Relaxed point defects in Ti3Pt7 (C2/m)

Each is one defect in a periodic cell, named by the atoms that it adds and removes. Nearby atoms may have rearranged, and its site needn't be the most stable one. Unless it was free, the lattice is the bulk crystal's, which may come from another functional.

One interstitial Be atom (BePt56Ti24, net moment 4.2 μB), relaxed in r2SCAN with the lattice free:
81
Lattice="1.1457 -7.8994 -5.4351 -1.1457 -7.8994 5.4351 -14.2548 0 -0.0203" pbc="T T T"
Pt -10.361 -7.923 -4.824
Pt -7.575 -7.902 -4.393
Pt -11.862 -5.926 -3.857
Pt -11.958 -9.888 -3.767
Pt -4.859 -7.908 -3.758
Ti -9.184 -9.853 -3.402
Ti -2.115 -7.907 -3.394
Ti -9.183 -5.926 -3.381
Pt -6.552 -9.879 -2.734
Pt 0.575 -8.038 -2.724
Pt -6.552 -5.926 -2.734
Be 0.575 -5.926 -2.724
Ti -11.029 -11.845 -2.057
Ti -3.921 -9.853 -2.066
Ti -10.989 -7.907 -2.075
Ti -3.921 -5.926 -2.087
Ti -10.989 -3.946 -2.075
Pt -8.267 -11.856 -1.72
Pt -1.146 -9.888 -1.701
Pt -8.245 -7.908 -1.71
Pt -8.245 -3.944 -1.71
Pt -1.242 -5.926 -1.612
Pt -12.657 -13.826 -1.107
Pt -5.534 -11.848 -1.083
Pt -12.641 -9.898 -1.071
Pt -5.529 -7.902 -1.076
Pt -5.529 -3.951 -1.076
Pt -12.641 -1.954 -1.071
Pt -12.539 -5.926 -0.964
Pt -9.866 -13.826 -0.684
Pt -2.75 -11.835 -0.695
Pt -9.842 -9.876 -0.668
Pt -9.842 -1.977 -0.668
Pt -2.743 -7.923 -0.644
Pt -9.795 -5.926 -0.643
Pt -2.743 -3.93 -0.644
Ti -7.145 -13.826 -0.023
Ti 0 -11.84 -0.027
Ti -7.125 -9.876 -0.017
Ti -14.25 -7.912 -0.006
Ti -7.105 -5.926 -0.01
Ti -14.25 -3.941 -0.006
Ti -7.125 -1.977 -0.017
Pt -4.455 -13.826 0.61
Pt -11.507 -11.829 0.611
Pt -4.408 -9.876 0.634
Pt -4.408 -1.977 0.634
Pt -11.5 -7.917 0.662
Pt -4.384 -5.926 0.65
Pt -11.5 -3.935 0.662
Pt -1.711 -13.826 0.931
Pt -8.72 -11.85 1.042
Pt -1.608 -9.854 1.038
Pt -1.608 -1.999 1.038
Pt -8.716 -7.904 1.05
Pt -1.593 -5.926 1.074
Pt -8.716 -3.949 1.05
Pt -6.004 -11.844 1.677
Pt -13.103 -9.864 1.668
Pt -5.983 -7.896 1.687
Pt -13.102 -5.926 1.7
Pt -5.983 -3.956 1.687
Ti -3.261 -11.845 2.041
Ti -10.329 -9.899 2.033
Ti -3.22 -7.907 2.024
Ti -10.321 -5.926 2.016
Ti -3.22 -3.945 2.024
Pt -0.57 -11.714 2.711
Pt -7.698 -9.873 2.701
Pt -0.57 -7.903 2.711
Pt -7.698 -5.926 2.701
Pt -0.57 -3.949 2.711
Ti -5.066 -9.899 3.369
Ti -12.175 -7.907 3.378
Ti -5.074 -5.926 3.386
Pt -2.292 -9.864 3.734
Pt -9.413 -7.896 3.715
Pt -2.294 -5.926 3.702
Pt -6.68 -7.904 4.352
Pt -3.895 -7.917 4.74
Ti -1.146 -7.912 5.408
